Relaxed structures from a DFT study of Si on Hf's site in a stack of amorphous HfO2 between TaN(001) electrodes with 4.8 more O per nm²

They can include metastable forms and reference structures, such as a clean host or a free molecule. Learned potentials proposed many of the starting structures, and made any amorphous part.

A periodic cell (Hf56N65O126SiTa65), relaxed in r2SCAN:
313
Lattice="11.2093 0 0 0 11.2093 0 -0.2153 0.2225 28.7962" pbc="T T T"
Ta 10.785 0.126 0.025
Ta 3.629 1.114 0.047
N 5.839 1.317 0.083
Ta 7.893 1.909 0.087
Ta 1.084 2.755 0.115
Ta 5.532 3.592 0.091
Ta 9.738 4.265 0.141
Ta 7.183 6.269 0.064
Ta 1.996 9.75 0.077
N 4.168 10.156 0.143
N 8.35 10.798 0.108
N 3.29 3.214 0.181
N 0.616 4.874 0.222
N 5.072 5.732 0.165
N 9.314 6.573 0.243
N 6.835 8.352 0.216
N 11.057 9.214 0.191
N 2.358 7.63 0.257
N 2.886 5.412 1.549
Ta 1.646 0.537 2.048
N 0.249 7.041 2.022
Ta 10.279 2.362 2.095
Ta 7.627 3.904 2.066
N 4.585 7.976 2.1
N 8.974 8.751 2.071
N 6.232 10.382 2.077
N 3.73 1.251 2.157
N 10.604 0.117 2.325
Ta 5.91 1.32 2.341
N 8.124 1.737 2.274
Ta 3.222 3.45 2.313
N 5.443 3.558 2.311
N 7.097 6.066 2.262
N 2.055 9.527 2.28
Ta 4.1 10.229 2.301
Ta 8.334 10.76 2.284
N 1.188 2.756 2.381
N 9.819 4.485 2.429
Ta 0.892 4.99 2.351
Ta 4.881 5.739 2.382
Ta 9.267 6.649 2.396
Ta 2.46 7.32 2.37
Ta 6.811 8.307 2.371
Ta 11.144 9.174 2.398
N 1.657 0.641 4.264
Ta 3.78 0.906 4.3
N 10.104 2.196 4.306
N 7.548 3.982 4.345
Ta 0.298 7.08 4.299
Ta 4.591 7.801 4.333
Ta 7.926 1.741 4.448
Ta 7.276 6.278 4.42
Ta 8.823 8.628 4.409
Ta 6.368 10.605 4.396
N 8.609 10.83 4.397
N 3.199 3.076 4.529
Ta 5.289 3.718 4.487
Ta 2.9 5.339 4.535
Ta 1.856 9.712 4.481
Ta 10.758 0.135 4.571
N 5.773 1.562 4.599
Ta 1.038 2.675 4.605
N 0.688 4.9 4.553
N 9.444 6.519 4.644
N 2.437 7.575 4.595
N 10.921 9.162 4.637
N 4.142 9.982 4.566
Ta 9.75 4.387 4.682
N 5.114 5.804 4.69
N 6.651 8.43 4.67
Ta 1.487 0.655 6.587
N 3.603 0.961 6.564
N 7.94 1.843 6.619
Ta 10.156 2.415 6.618
N 5.641 3.653 6.626
Ta 7.82 4.026 6.58
N 7.232 6.197 6.647
N 0.357 6.956 6.583
N 4.497 7.842 6.628
N 6.315 10.58 6.639
Ta 8.462 10.906 6.587
Ta 3.424 3.165 6.741
Ta 0.642 4.743 6.714
N 8.827 8.816 6.659
N 1.969 9.71 6.707
Ta 5.674 1.515 6.813
N 2.805 5.348 6.769
Ta 9.459 6.829 6.843
Ta 2.381 7.581 6.814
Ta 4.179 10.029 6.846
N 10.563 0.17 6.877
N 1.183 2.737 6.87
Ta 5.027 5.695 6.938
Ta 6.578 8.353 6.896
Ta 11.055 9.114 6.853
N 9.808 4.625 7.03
N 10.228 2.337 8.719
N 8.436 10.907 8.672
N 1.633 0.556 8.794
Ta 8.157 2.102 8.752
N 3.126 3.085 8.839
Ta 5.326 3.71 8.848
N 7.652 4.122 8.767
N 6.022 1.558 8.933
N 0.733 4.96 8.853
Ta 7.09 6.182 8.88
N 9.249 6.788 8.938
Ta 0.291 7.207 8.866
N 2.486 7.452 8.931
Ta 6.226 10.475 8.945
Ta 3.797 0.872 8.985
Ta 4.57 8.032 8.981
N 11.022 9.26 9.014
Ta 2.277 9.71 9.007
Ta 2.906 5.241 9.054
N 6.898 8.421 9.09
N 4.943 5.866 9.223
Ta 10.429 11.181 9.15
Ta 9.877 4.505 9.349
Ta 0.965 2.498 9.482
Ta 8.795 8.721 9.717
N 4.273 9.987 9.884
O 11.102 0.959 10.674
O 8.08 2.303 10.784
O 11 3.548 10.818
O 6.665 10.859 10.768
O 4.104 1.306 10.876
O 5.271 3.669 10.927
O 7.094 5.897 10.875
O 9.461 10.251 10.88
O 2.795 5.071 10.967
O 0.622 7.081 11.004
O 9.669 5.395 11.075
O 2.266 9.531 11.068
Hf 6.155 1.494 11.191
O 1.845 2.255 11.199
O 4.501 7.803 11.15
O 8.444 8.085 11.471
Hf 5.194 5.778 11.575
Si 3.931 9.339 11.686
Hf 0.642 5.183 11.967
Hf 3.52 2.905 12.255
Hf 0.786 0.914 12.492
Hf 8.521 6.208 12.51
Hf 1.175 8.409 12.493
O 4.966 10.238 12.612
Hf 8.759 2.523 12.686
O 0.174 10.209 12.666
Hf 9.303 9.613 12.803
O 7.497 0.974 12.885
O 5.202 1.914 13.048
O 7.795 4.261 13.016
O 4.394 4.703 13.139
O 6.428 6.58 13.079
O 1.868 3.998 13.19
O 10.287 7.893 13.191
O 3.088 8.831 13.17
O 2.565 1.262 13.372
O 10.541 1.909 13.389
O 1.538 6.509 13.385
O 10.458 5.32 13.483
Hf 5.829 0.207 13.918
O 7.582 9.07 14.069
Hf 2.969 5.136 14.539
O 9.449 10.8 14.458
O 4.237 6.875 14.655
O 8.529 2.629 14.785
O 8.409 6.268 14.774
Hf 6.237 7.559 14.783
O 1.118 8.604 14.779
Hf 11.05 6.74 14.858
Hf 7.396 4.319 15.058
O 0.654 0.453 15.169
O 3.303 3.156 15.194
Hf 3.176 8.415 15.329
O 4.47 0.58 15.413
Hf 2.559 1.153 15.386
Hf 9.979 1.431 15.509
O 5.08 9.24 15.517
O 6.963 11.3 15.636
O 1.677 6.312 15.849
O 9.974 8.33 15.851
Hf 8.306 9.801 15.92
O 6.146 3.173 16.114
O 6.29 5.92 16.098
Hf 0.343 9.83 16.156
O 11.078 2.878 16.345
O 2.505 10.267 16.446
O 7.314 8.121 16.599
O 10.536 5.78 16.737
O 3.713 5.136 16.786
O 8.416 4.39 16.869
Hf 8.593 6.54 16.87
O 9.863 10.835 16.86
Hf 4.297 3.238 17.004
Hf 5.443 10.783 17.001
O 2.701 1.903 17.266
O 3.549 7.671 17.254
O 8.912 1.785 17.491
O 5.389 1.544 17.812
Hf 10.354 3.973 17.763
Hf 2.111 6.228 17.864
Hf 5.248 6.402 17.881
O 0.828 8.861 17.875
O 7.192 10.219 17.878
Hf 7.206 2.774 18.037
O 0.769 0.465 18.134
O 9.405 7.683 18.344
O 1.261 4.349 18.421
O 5.702 4.308 18.485
O 7.345 6.337 18.634
Hf 2.28 10.278 18.702
Hf 10.025 0.453 18.77
O 4.424 10.596 18.78
Hf 1.675 2.276 18.96
O 5.607 8.087 19.119
Hf 7.63 8.566 19.087
O 10.855 2.435 19.162
O 3.632 3.07 19.221
O 3.714 5.936 19.192
O 8.511 3.732 19.314
O 0.964 6.802 19.511
O 9.318 9.889 19.505
Hf 10.848 8.405 19.587
Hf 4.688 1.298 19.812
O 6.763 1.636 19.773
O 2.647 0.791 19.973
O 2.9 8.993 20.149
O 0.695 10.093 20.096
O 10.322 5.007 20.256
O 9.152 1.207 20.447
Hf 4.534 4.49 20.382
Hf 8.201 5.439 20.386
O 8.505 7.412 20.732
Hf 4.815 9.076 20.792
Hf 10.021 2.954 21.009
Hf 1.105 5.406 21.04
O 7.026 9.475 20.961
O 6.346 4.941 21.244
Hf 7.471 0.38 21.28
O 0.99 3.204 21.273
O 5.297 11.28 21.347
O 4.87 2.736 21.496
O 3.081 5.012 21.663
O 10.877 8.435 21.73
O 4.79 7.416 21.826
Hf 1.673 9.527 21.865
O 8.599 4.181 22.101
O 1.894 7.223 22.111
Hf 8.622 8.613 22.385
O 3.582 9.92 22.403
O 8.917 10.629 22.42
O 0.853 11.242 22.605
O 7.21 1.7 22.704
O 10.382 1.932 22.686
O 0.11 5.367 22.738
Hf 6.299 3.517 22.844
Hf 3.711 6.419 23.137
O 9.352 6.889 23.177
Hf 4.437 0.289 23.317
Hf 1.069 2.358 23.297
Hf 0.296 7.369 23.504
Hf 10.374 11.114 23.723
Hf 9.444 4.894 23.841
O 2.814 1.359 23.903
O 4.817 4.735 23.87
O 7.404 8.413 24.015
O 1.477 9.018 24.026
O 6.236 10.851 24.002
O 10.038 9.059 24.207
O 5.28 2.145 24.332
O 2.126 3.792 24.346
O 7.569 3.476 24.549
O 4.546 7.94 24.526
O 10.775 3.556 24.642
O 2.142 6.596 24.603
O 9.053 1.007 24.809
O 0.493 1.12 24.985
Hf 7.117 1.345 25.041
O 8.083 5.819 24.975
O 3.783 10.423 25.02
O 10.687 6.257 25.086
Hf 8.93 7.649 25.335
Hf 6.049 9.289 25.296
Hf 3.932 3.432 25.388
Hf 2.845 8.408 25.498
Hf 0.983 4.893 25.697
Hf 2.264 0.386 25.769
Hf 10.08 2.243 26.298
Hf 7.404 4.503 26.409
O 7.839 8.985 26.516
O 6.342 11.195 26.512
O 2.874 4.733 26.588
O 3.404 1.718 26.663
O 7.846 2.254 26.786
O 5.417 3.819 26.769
O 9.439 4.336 26.828
O 1.936 9.84 26.797
O 0.669 3.188 26.896
O 10.317 0.33 26.957
O 6.9 6.427 26.982
O 10.03 8.023 27.05
O 1.044 6.537 27.081
O 3.545 7.242 27.065
O 5.108 9.117 27.095
Ta 2.637 5.856 28.274
Ta 6.042 10.599 28.345
Ta 8.702 8.936 28.37
N 1.379 0.9 28.515
N 7.39 4.32 28.636
Ta -0.034 7.293 28.59
N 9.862 2.381 28.65
Ta 4.386 8.106 28.687

A periodic cell (Hf56N65O126SiTa65), relaxed in r2SCAN:
313
Lattice="11.2093 0 0 0 11.2093 0 -0.2153 0.2225 28.7962" pbc="T T T"
Ta 10.797 0.154 0.038
Ta 3.642 1.162 0.031
N 5.835 1.357 0.06
Ta 7.881 1.927 0.078
Ta 1.093 2.783 0.113
Ta 5.512 3.642 0.071
Ta 9.729 4.295 0.138
N 5.117 5.779 0.124
Ta 7.273 6.294 0.088
Ta 2.006 9.78 0.076
N 4.169 10.2 0.123
N 8.349 10.832 0.1
N 3.295 3.268 0.159
N 0.633 4.907 0.225
N 2.359 7.66 0.247
N 6.859 8.369 0.205
N 11.063 9.238 0.182
N 9.362 6.614 0.261
N 2.902 5.45 1.531
Ta 1.65 0.586 2.05
Ta 7.684 3.956 2.046
N 0.261 7.078 2.046
N 3.736 1.305 2.133
Ta 10.294 2.403 2.093
N 4.601 8.012 2.093
N 8.996 8.8 2.08
N 6.246 10.41 2.065
N 10.607 0.158 2.322
Ta 5.918 1.375 2.317
N 8.135 1.786 2.259
Ta 3.24 3.497 2.308
N 5.478 3.606 2.282
N 7.102 6.09 2.268
N 2.078 9.564 2.255
Ta 4.116 10.283 2.279
Ta 8.344 10.81 2.274
N 1.202 2.803 2.385
N 9.861 4.536 2.438
Ta 0.909 5.034 2.351
Ta 4.894 5.779 2.361
Ta 9.267 6.684 2.393
Ta 2.473 7.356 2.361
Ta 6.843 8.328 2.35
Ta 11.154 9.211 2.388
N 1.661 0.678 4.262
Ta 3.787 0.939 4.269
N 10.116 2.236 4.301
N 7.569 4.015 4.327
Ta 0.333 7.154 4.315
Ta 4.603 7.82 4.319
Ta 7.929 1.795 4.415
Ta 7.292 6.293 4.411
Ta 8.827 8.694 4.39
Ta 1.866 9.73 4.434
Ta 6.378 10.646 4.385
N 8.622 10.899 4.387
N 3.217 3.116 4.518
Ta 5.313 3.745 4.467
Ta 2.908 5.379 4.517
N 4.164 10.014 4.523
Ta 10.77 0.176 4.58
N 5.781 1.6 4.581
Ta 1.066 2.745 4.608
N 0.705 4.974 4.574
N 9.469 6.584 4.631
N 2.464 7.615 4.6
N 6.659 8.452 4.641
Ta 9.773 4.428 4.669
N 5.127 5.826 4.681
N 10.925 9.214 4.651
N 3.608 0.983 6.493
Ta 1.484 0.75 6.569
N 7.982 1.843 6.599
Ta 10.18 2.472 6.601
N 5.659 3.721 6.636
Ta 7.84 4.053 6.577
N 0.369 7.052 6.629
N 4.519 7.918 6.609
N 1.999 9.823 6.603
N 6.287 10.627 6.595
Ta 8.448 10.858 6.562
Ta 3.448 3.2 6.723
Ta 0.705 4.8 6.733
N 7.246 6.237 6.662
N 8.876 8.824 6.654
Ta 5.688 1.57 6.795
N 2.84 5.41 6.751
Ta 9.453 6.856 6.825
Ta 2.401 7.676 6.85
Ta 4.164 10.089 6.819
N 10.548 0.235 6.858
N 1.203 2.81 6.906
Ta 6.622 8.394 6.872
Ta 11.114 9.23 6.876
N 9.85 4.668 7.017
Ta 5.03 5.767 6.957
N 1.681 0.594 8.732
Ta 8.155 2.163 8.743
N 10.238 2.381 8.709
N 8.454 10.889 8.681
Ta 3.84 1.108 8.849
N 7.685 4.161 8.78
N 6.061 1.572 8.922
N 3.146 3.16 8.881
Ta 5.348 3.735 8.872
N 0.742 5.072 8.851
Ta 7.198 6.216 8.902
N 9.312 6.793 8.943
Ta 0.301 7.26 8.912
Ta 4.673 7.98 8.925
Ta 2.2 9.644 8.877
Ta 6.354 10.415 8.854
Ta 2.919 5.293 9.048
N 2.535 7.44 8.963
N 4.235 10.133 9.048
Ta 10.438 11.207 9.043
N 6.924 8.376 9.102
N 10.989 9.273 9.088
N 5.025 5.865 9.245
Ta 9.921 4.512 9.342
Ta 1.002 2.462 9.46
Ta 8.842 8.772 9.759
O -0.056 0.936 10.608
O 6.54 10.756 10.727
O 4.131 1.296 10.822
O 8.079 2.255 10.791
O 11.066 3.55 10.791
O 5.299 3.642 10.938
O 7.127 5.877 10.887
O 2.871 5.17 10.982
O 0.626 7.086 11.017
O 9.377 10.287 10.96
O 9.697 5.373 11.086
O 4.584 7.85 11.147
O 2.487 9.493 11.09
Hf 6.16 1.407 11.157
O 1.886 2.24 11.187
O 8.478 8.061 11.501
Hf 5.202 5.72 11.565
Hf 0.654 5.158 11.976
Si 3.878 9.114 11.952
Hf 3.559 2.819 12.275
Hf 0.787 0.903 12.433
Hf 8.524 6.165 12.512
Hf 1.141 8.38 12.502
O 4.913 10.149 12.61
O 0.202 10.19 12.617
Hf 8.738 2.435 12.707
Hf 9.277 9.601 12.835
O 7.546 0.815 12.871
O 5.248 1.793 13.032
O 7.81 4.206 13.029
O 6.418 6.548 13.086
O 1.889 3.963 13.166
O 4.422 4.642 13.15
O 10.304 7.887 13.218
O 2.568 1.196 13.346
O 3.05 8.658 13.294
O 10.528 1.844 13.37
O 1.518 6.474 13.405
O 10.463 5.294 13.49
Hf 5.888 11.288 13.915
O 7.514 9.108 14.087
Hf 2.99 5.081 14.532
O 9.53 10.698 14.556
O 4.235 6.806 14.694
O 8.515 2.551 14.796
O 8.401 6.23 14.778
Hf 6.217 7.501 14.806
O 1.077 8.581 14.796
Hf 11.049 6.709 14.874
O 3.345 3.089 15.15
Hf 7.404 4.275 15.066
O 0.66 0.435 15.205
O 4.486 0.486 15.372
Hf 2.586 1.086 15.356
Hf 3.107 8.287 15.458
Hf 9.976 1.393 15.568
O 5.045 9.146 15.565
O 6.96 11.257 15.67
O 1.717 6.355 15.863
O 9.935 8.258 15.893
Hf 8.288 9.747 15.98
O 6.169 3.106 16.121
O 6.28 5.853 16.106
Hf 0.3 9.821 16.148
O -0.122 2.855 16.336
O 2.506 10.202 16.454
O 7.306 8.055 16.605
O 10.555 5.726 16.75
O 3.687 5.066 16.781
O 8.424 4.352 16.868
Hf 8.608 6.499 16.88
Hf 4.32 3.184 16.988
Hf 5.412 10.712 17.005
O 9.832 10.775 16.955
O 2.726 1.859 17.223
O 3.536 7.603 17.332
O 8.958 1.771 17.506
O 5.375 1.475 17.808
Hf 10.328 3.898 17.778
Hf 2.086 6.138 17.892
Hf 5.245 6.324 17.902
O 0.789 8.845 17.879
O 7.144 10.136 17.894
Hf 7.216 2.697 18.043
O 0.794 0.452 18.053
O 1.244 4.285 18.406
O 9.388 7.609 18.399
O 5.695 4.246 18.483
O 7.324 6.287 18.638
Hf 2.244 10.258 18.684
O 4.393 10.529 18.796
Hf 10.11 0.325 18.875
Hf 1.68 2.236 18.897
O 5.567 8.018 19.147
Hf 7.587 8.495 19.134
O 10.872 2.366 19.193
O 3.622 3.019 19.206
O 3.691 5.857 19.197
O 8.503 3.678 19.317
O 0.946 6.752 19.516
Hf 10.835 8.363 19.584
O 9.253 9.808 19.552
Hf 4.671 1.254 19.809
O 6.745 1.584 19.773
O 2.618 0.759 19.952
O 0.559 10.174 20.044
O 2.781 8.985 20.164
O 10.297 4.971 20.271
Hf 4.497 4.429 20.403
Hf 8.171 5.39 20.393
O 9.138 1.148 20.453
O 8.418 7.352 20.784
Hf 4.741 9.062 20.776
Hf 10 2.908 21.016
O 6.965 9.432 20.984
Hf 1.069 5.387 21.085
O 6.308 4.894 21.239
Hf 7.451 0.33 21.286
O 0.942 3.205 21.333
O 5.262 11.238 21.342
O 4.833 2.679 21.505
O 3.05 4.986 21.669
O 10.861 8.417 21.722
O 4.722 7.414 21.823
Hf 1.594 9.552 21.874
O 8.561 4.139 22.096
O 1.848 7.192 22.139
Hf 8.551 8.573 22.431
O 3.51 9.928 22.392
O 8.88 10.588 22.448
O 0.783 11.251 22.596
O 7.175 1.668 22.69
O 10.32 1.919 22.709
O 0.064 5.366 22.772
Hf 6.278 3.486 22.855
Hf 3.658 6.418 23.137
O 9.313 6.864 23.189
Hf 4.404 0.289 23.303
Hf 1.011 2.338 23.314
Hf 0.227 7.371 23.537
Hf 9.421 4.854 23.823
Hf 10.333 11.052 23.772
O 2.772 1.338 23.896
O 4.784 4.723 23.859
O 7.328 8.357 24.047
O 1.407 9.041 24.018
O 6.207 10.839 23.986
O 9.962 9.009 24.231
O 5.245 2.132 24.329
O 2.091 3.786 24.346
O 4.487 7.934 24.522
O 7.545 3.402 24.552
O 10.755 3.525 24.648
O 2.074 6.607 24.614
O 9.024 0.961 24.83
O 7.959 5.734 24.846
O 0.464 1.085 25.002
Hf 7.089 1.322 25.041
O 3.769 10.417 25.018
O 10.605 6.226 25.112
Hf 5.997 9.304 25.297
Hf 3.904 3.45 25.373
Hf 8.799 7.542 25.398
Hf 2.791 8.402 25.497
Hf 0.944 4.889 25.699
Hf 2.255 0.394 25.772
Hf 10.061 2.232 26.306
Hf 7.403 4.488 26.389
O 7.835 9.065 26.495
O 6.285 11.211 26.51
O 2.846 4.749 26.566
O 3.396 1.74 26.652
O 7.836 2.25 26.787
O 5.402 3.87 26.751
O 9.425 4.339 26.804
O 1.922 9.849 26.795
O 0.653 3.192 26.896
O 7.231 6.508 26.95
O 10.302 0.327 26.975
O 3.519 7.252 27.048
O 10.002 8.034 27.041
O 1.019 6.567 27.069
O 5.109 9.101 27.105
Ta 2.619 5.873 28.257
Ta 8.689 8.998 28.334
Ta 6.029 10.608 28.351
N 1.388 0.925 28.513
N 7.373 4.336 28.615
Ta -0.036 7.339 28.576
N 9.858 2.403 28.652
Ta 4.371 8.106 28.688

A periodic cell (Hf57N65O126Ta65), relaxed in r2SCAN:
313
Lattice="11.2093 0 0 0 11.2093 0 -0.2153 0.2225 28.7962" pbc="T T T"
Ta 10.771 0.125 0.019
Ta 3.635 1.126 0.028
N 5.831 1.324 0.06
Ta 7.877 1.903 0.077
Ta 1.083 2.757 0.106
Ta 5.52 3.591 0.068
Ta 9.722 4.275 0.138
Ta 7.164 6.276 0.051
Ta 1.98 9.755 0.063
N 4.15 10.16 0.108
N 8.36 10.798 0.105
N 3.288 3.233 0.163
N 0.612 4.884 0.224
N 5.066 5.734 0.153
N 9.303 6.589 0.243
N 6.843 8.352 0.203
N 11.05 9.212 0.185
N 2.346 7.632 0.253
N 2.88 5.42 1.54
Ta 1.636 0.553 2.027
N 0.239 7.047 2.043
N 6.226 10.385 2.029
N 3.726 1.261 2.134
Ta 10.28 2.378 2.088
Ta 7.643 3.915 2.055
N 4.583 7.979 2.094
N 8.977 8.771 2.085
N 10.593 0.132 2.306
Ta 5.912 1.348 2.316
N 8.133 1.752 2.263
Ta 3.217 3.46 2.3
N 5.446 3.569 2.296
Ta 0.886 4.995 2.348
N 7.084 6.065 2.255
N 2.059 9.541 2.26
Ta 4.099 10.24 2.268
Ta 8.324 10.778 2.27
N 1.188 2.767 2.362
N 9.827 4.503 2.427
Ta 4.871 5.74 2.375
Ta 9.247 6.665 2.382
Ta 2.45 7.326 2.362
Ta 6.816 8.303 2.355
Ta 11.144 9.194 2.394
N 1.663 0.662 4.227
Ta 3.785 0.901 4.257
N 10.106 2.19 4.299
N 7.547 4.004 4.326
Ta 0.291 7.125 4.311
Ta 4.579 7.797 4.324
Ta 6.353 10.611 4.346
Ta 7.919 1.793 4.424
Ta 7.27 6.277 4.415
Ta 8.807 8.671 4.397
N 8.59 10.882 4.427
Ta 10.777 0.129 4.542
N 3.209 3.088 4.509
Ta 5.305 3.72 4.496
Ta 2.882 5.345 4.51
Ta 1.858 9.715 4.456
N 4.138 9.989 4.532
N 5.774 1.566 4.586
Ta 1.041 2.717 4.577
N 0.673 4.944 4.556
N 9.453 6.537 4.601
N 2.421 7.575 4.574
N 6.637 8.432 4.647
Ta 9.752 4.38 4.661
N 5.101 5.804 4.702
N 10.916 9.172 4.673
Ta 1.472 0.656 6.539
N 3.583 0.966 6.485
N 6.286 10.617 6.535
N 7.956 1.792 6.602
Ta 10.14 2.445 6.58
Ta 7.79 4.001 6.587
N 4.503 7.953 6.603
N 8.849 8.774 6.649
N 2.054 9.722 6.645
Ta 8.403 10.782 6.61
Ta 3.43 3.132 6.719
N 5.617 3.72 6.667
Ta 0.648 4.764 6.709
N 2.817 5.349 6.72
N 7.187 6.205 6.662
N 0.312 7.007 6.673
N 10.5 0.196 6.764
Ta 5.671 1.533 6.796
N 1.172 2.747 6.848
Ta 9.322 6.786 6.782
Ta 2.419 7.584 6.769
Ta 6.604 8.383 6.876
Ta 11.098 9.193 6.922
Ta 4.225 10.122 6.858
N 9.803 4.619 6.997
Ta 5.005 5.795 6.988
N 1.596 0.583 8.709
N 10.185 2.347 8.693
N 8.446 10.892 8.74
Ta 3.812 0.955 8.815
Ta 8.107 2.11 8.757
N 3.12 3.071 8.841
N 7.666 4.127 8.782
N 0.708 4.965 8.847
Ta 6.344 10.38 8.801
Ta 5.281 3.674 8.899
Ta 7.252 6.194 8.911
N 9.336 6.732 8.917
N 2.457 7.426 8.894
Ta 4.609 7.858 8.929
Ta 1.851 9.637 8.921
Ta 10.539 11.242 8.898
N 5.992 1.48 8.963
Ta 2.884 5.221 8.991
Ta 0.276 7.242 8.969
N 4.067 9.968 9.041
N 6.941 8.34 9.079
N 10.814 9.221 9.179
N 5.029 5.763 9.289
Ta 9.885 4.481 9.351
Ta 0.945 2.497 9.455
Ta 8.81 8.888 9.865
O 11.093 0.881 10.593
O 8.004 2.204 10.761
O 10.992 3.487 10.84
O 6.172 10.558 10.784
O 4.05 0.828 10.914
O 5.171 3.458 10.878
O 2.7 4.98 10.923
O 7.178 5.859 10.894
O 0.664 7.113 11
O 2.137 9.663 10.96
O 1.891 2.214 11.127
O 9.746 5.382 11.089
O 4.66 7.88 11.059
O 9.096 10.303 11.158
Hf 6.074 1.361 11.269
O 8.522 7.996 11.534
Hf 5.277 5.929 11.559
Hf 4.208 9.921 11.559
Hf 0.681 5.197 11.941
Hf 3.443 3.04 12.244
Hf 0.793 0.842 12.385
Hf 8.615 6.188 12.547
Hf 1.288 8.462 12.511
Hf 8.844 2.536 12.598
O 0.156 10.158 12.72
O 7.5 1.079 12.87
O 5.177 2.215 13.01
O 7.853 4.249 13.005
O 4.353 4.846 13.025
Hf 9.309 9.518 12.957
O 6.497 6.62 13.093
O 5.236 10.715 13.088
O 1.861 4.012 13.201
O 10.369 7.811 13.217
O 3.128 9.105 13.248
O 2.533 1.271 13.35
O 10.571 1.808 13.337
O 1.621 6.53 13.342
O 10.516 5.264 13.499
Hf 5.95 0.855 14.239
O 7.688 8.945 14.203
Hf 2.996 5.184 14.535
O 9.458 10.766 14.577
O 8.584 2.593 14.733
O 4.247 6.942 14.653
O 8.479 6.205 14.817
Hf 6.281 7.538 14.835
O 1.167 8.529 14.838
Hf 11.067 6.686 14.876
Hf 7.451 4.275 15.034
O 3.363 3.174 15.103
O 0.65 0.418 15.23
Hf 3.256 8.54 15.323
Hf 2.521 1.192 15.362
O 4.437 0.658 15.604
Hf 9.989 1.391 15.551
O 5.161 9.198 15.695
O 7.041 0.133 15.802
O 1.613 6.103 15.839
O 6.162 3 15.929
O 10 8.29 15.898
Hf 8.316 9.758 16.036
O 6.3 5.848 16.068
Hf 0.342 9.793 16.158
O -0.08 2.865 16.303
O 2.524 10.264 16.472
O 7.338 8.046 16.687
O 3.743 5.104 16.754
O 10.529 5.716 16.798
Hf 4.346 3.195 16.939
O 8.397 4.32 16.882
Hf 8.613 6.46 16.916
O 9.882 10.764 16.987
Hf 5.456 10.734 17.081
O 2.676 2.012 17.213
O 3.469 7.625 17.229
O 9.002 1.801 17.485
Hf 10.345 3.866 17.75
Hf 2.097 6.165 17.832
Hf 5.237 6.365 17.847
O 5.4 1.537 17.857
O 0.818 8.87 17.901
O 7.185 10.151 17.956
O 0.845 0.494 18.078
Hf 7.244 2.689 18.055
O 5.728 4.236 18.391
O 9.408 7.588 18.419
O 1.251 4.313 18.476
O 7.316 6.271 18.654
Hf 2.27 10.293 18.689
O 4.422 10.558 18.837
Hf 10.171 0.305 18.904
Hf 1.7 2.28 18.942
O 5.564 8.046 19.116
Hf 7.602 8.482 19.131
O 10.882 2.372 19.196
O 3.649 3.05 19.224
O 3.727 5.889 19.157
O 8.505 3.657 19.344
O 0.972 6.762 19.494
Hf 10.867 8.363 19.573
O 9.279 9.788 19.579
Hf 4.693 1.303 19.846
O 6.785 1.587 19.792
O 2.656 0.782 19.97
O 0.564 10.213 20.044
O 2.791 9.006 20.166
O 10.303 4.971 20.281
Hf 4.529 4.472 20.367
Hf 8.192 5.39 20.391
O 9.168 1.141 20.458
O 8.42 7.348 20.789
Hf 4.762 9.078 20.771
Hf 10.009 2.912 21.011
Hf 1.093 5.367 21.027
O 6.978 9.436 20.987
O 6.333 4.909 21.229
Hf 7.465 0.335 21.289
O 0.973 3.181 21.309
O 5.285 11.262 21.369
O 4.875 2.713 21.494
O 3.084 4.975 21.641
O 10.904 8.426 21.707
O 4.744 7.416 21.804
Hf 1.62 9.578 21.867
O 8.571 4.152 22.114
O 1.887 7.159 22.102
Hf 8.602 8.592 22.389
O 3.538 9.928 22.39
O 8.905 10.604 22.44
O 0.833 11.278 22.605
O 7.207 1.675 22.705
O 10.348 1.923 22.709
O 0.099 5.343 22.74
Hf 6.307 3.497 22.838
Hf 3.687 6.405 23.114
O 9.369 6.886 23.178
Hf 4.418 0.278 23.326
Hf 1.046 2.354 23.303
Hf 0.303 7.346 23.486
Hf 10.351 11.111 23.746
Hf 9.446 4.88 23.831
O 2.802 1.365 23.919
O 4.809 4.719 23.855
O 7.403 8.389 24.02
O 1.473 9.014 23.981
O 6.219 10.832 24.005
O 10.04 9.05 24.209
O 5.27 2.13 24.326
O 2.116 3.799 24.335
O 4.539 7.939 24.515
O 7.554 3.458 24.553
O 10.767 3.544 24.647
O 2.132 6.6 24.601
O 9.036 0.996 24.82
O 0.478 1.107 25
Hf 7.098 1.331 25.044
O 8.081 5.806 24.957
O 3.755 10.417 25.02
O 10.687 6.247 25.085
Hf 8.942 7.631 25.331
Hf 6.051 9.27 25.294
Hf 3.922 3.429 25.363
Hf 2.837 8.408 25.482
Hf 0.978 4.889 25.693
Hf 2.25 0.39 25.785
Hf 10.067 2.245 26.303
Hf 7.398 4.499 26.397
O 7.856 8.986 26.509
O 6.338 11.184 26.512
O 2.872 4.734 26.575
O 3.407 1.723 26.658
O 7.837 2.252 26.787
O 5.407 3.82 26.758
O 9.427 4.336 26.822
O 1.912 9.828 26.783
O 0.66 3.192 26.891
O 10.292 0.324 26.956
O 6.911 6.433 26.967
O 10.041 8.014 27.045
O 1.041 6.533 27.078
O 3.532 7.25 27.057
O 5.114 9.106 27.089
Ta 2.636 5.853 28.262
Ta 6.027 10.587 28.349
Ta 8.707 8.943 28.353
N 1.375 0.905 28.49
N 9.854 2.387 28.65
N 7.375 4.321 28.628
Ta -0.03 7.293 28.585
Ta 4.375 8.111 28.683
